Relaxed crystal structures

TiNbSbO6 (C2), relaxed in r2SCAN:
{"group": "C2", "cell": {"a": 16.61, "b": 4.849, "c": 5.512, "beta": 91.7}, "sites": [["Sb", "2a", 0, 0.21, 0], ["Sb", "2b", 0, 0.8115, 0.5], ["Nb", "4c", 0.3268, 0.2342, 0.0783], ["Ti", "4c", 0.3248, 0.7533, 0.5687], ["O", "4c", 0.4321, 0.426, 0.1649], ["O", "4c", 0.4309, 0.5897, 0.6658], ["O", "4c", 0.3612, 0.0441, 0.8199], ["O", "4c", 0.3623, 0.959, 0.3229], ["O", "4c", 0.2181, 0.0661, 0.0965], ["O", "4c", 0.2199, 0.9451, 0.5952]]}

ZnTi3Nb2O12 (Cmmm), relaxed in r2SCAN:
{"group": "Cmmm", "cell": {"a": 6.607, "b": 6.535, "c": 9.087}, "sites": [["Zn", "2a", 0, 0, 0], ["Ti", "4k", 0, 0, 0.336], ["Nb", "4l", 0, 0.5, 0.1682], ["Ti", "2c", 0.5, 0, 0.5], ["O", "4g", 0.309, 0, 0], ["O", "8o", 0.3038, 0, 0.3387], ["O", "8n", 0, 0.201, 0.1814], ["O", "4j", 0, 0.1959, 0.5]]}

SnNb2O6 (R3), relaxed in r2SCAN:
{"group": "R3", "cell": {"a": 10.56, "c": 11.665}, "sites": [["Sn", "3a", 0, 0, 0.2], ["Sn", "3a", 0, 0, 0.534], ["Sn", "3a", 0, 0, 0.8052], ["Nb", "9b", 0.3465, -0.0053, 0.0139], ["Nb", "9b", 0.6559, 0.0043, 0.9772], ["O", "9b", 0.3124, 0.1558, 0.0276], ["O", "9b", 0.154, 0.8472, 0.9685], ["O", "9b", 0.5777, 0.1552, 0.012], ["O", "9b", 0.4332, 0.8654, 0.9691], ["O", "9b", 0.338, 0.953, 0.1649], ["O", "9b", 0.676, 0.0518, 0.8264]]}

Ti4Nb2O13 (C2/c), relaxed in r2SCAN:
{"group": "C2/c", "cell": {"a": 32.186, "b": 4.721, "c": 5.494, "beta": 92.45}, "sites": [["Ti", "8f", 0.2116, 0.2374, 0.8373], ["Ti", "8f", 0.1366, 0.2596, 0.5087], ["Nb", "8f", 0.0538, 0.2393, 0.1839], ["O", "8f", 0.2345, 0.9395, 0.6366], ["O", "8f", 0.1894, 0.5622, 0.0496], ["O", "8f", 0.1583, 0.9386, 0.3253], ["O", "8f", 0.1136, 0.5695, 0.7284], ["O", "8f", 0.0814, 0.9303, 0.0217], ["O", "8f", 0.0412, 0.5592, 0.4113], ["O", "4e", 0, 0.0901, 0.25]]}

TiNbSbO6 (P21/c), relaxed in r2SCAN:
{"group": "P2_1/n", "cell": {"a": 5.41, "b": 11.077, "c": 7.761, "beta": 90.08}, "sites": [["Sb", "4e", 0.1268, 0.4702, 0.2505], ["Ti", "4e", 0.5333, 0.3623, 0.5022], ["Nb", "4e", 0.541, 0.3501, 0.9976], ["O", "4e", 0.8443, 0.28, 0.4446], ["O", "4e", 0.8469, 0.274, 0.0574], ["O", "4e", 0.7268, 0.522, 0.4888], ["O", "4e", 0.73, 0.5233, 0.0101], ["O", "4e", 0.3564, 0.6197, 0.2504], ["O", "4e", 0.4399, 0.3612, 0.2515]]}

TiNbSbO6 (P21/c), relaxed in r2SCAN:
{"group": "P2_1/c", "cell": {"a": 5.278, "b": 14.835, "c": 5.576, "beta": 90.36}, "sites": [["Sb", "4e", 0.7647, -0.0012, 0.1872], ["Nb", "4e", 0.31, 0.1679, 0.333], ["Ti", "4e", 0.8016, 0.1699, 0.6716], ["O", "4e", 0.4039, 0.0838, 0.0923], ["O", "4e", 0.9097, 0.0785, 0.9038], ["O", "4e", 0.0187, 0.1027, 0.426], ["O", "4e", 0.5218, 0.1049, 0.5825], ["O", "4e", 0.1522, 0.2605, 0.1461], ["O", "4e", 0.6541, 0.256, 0.8726]]}
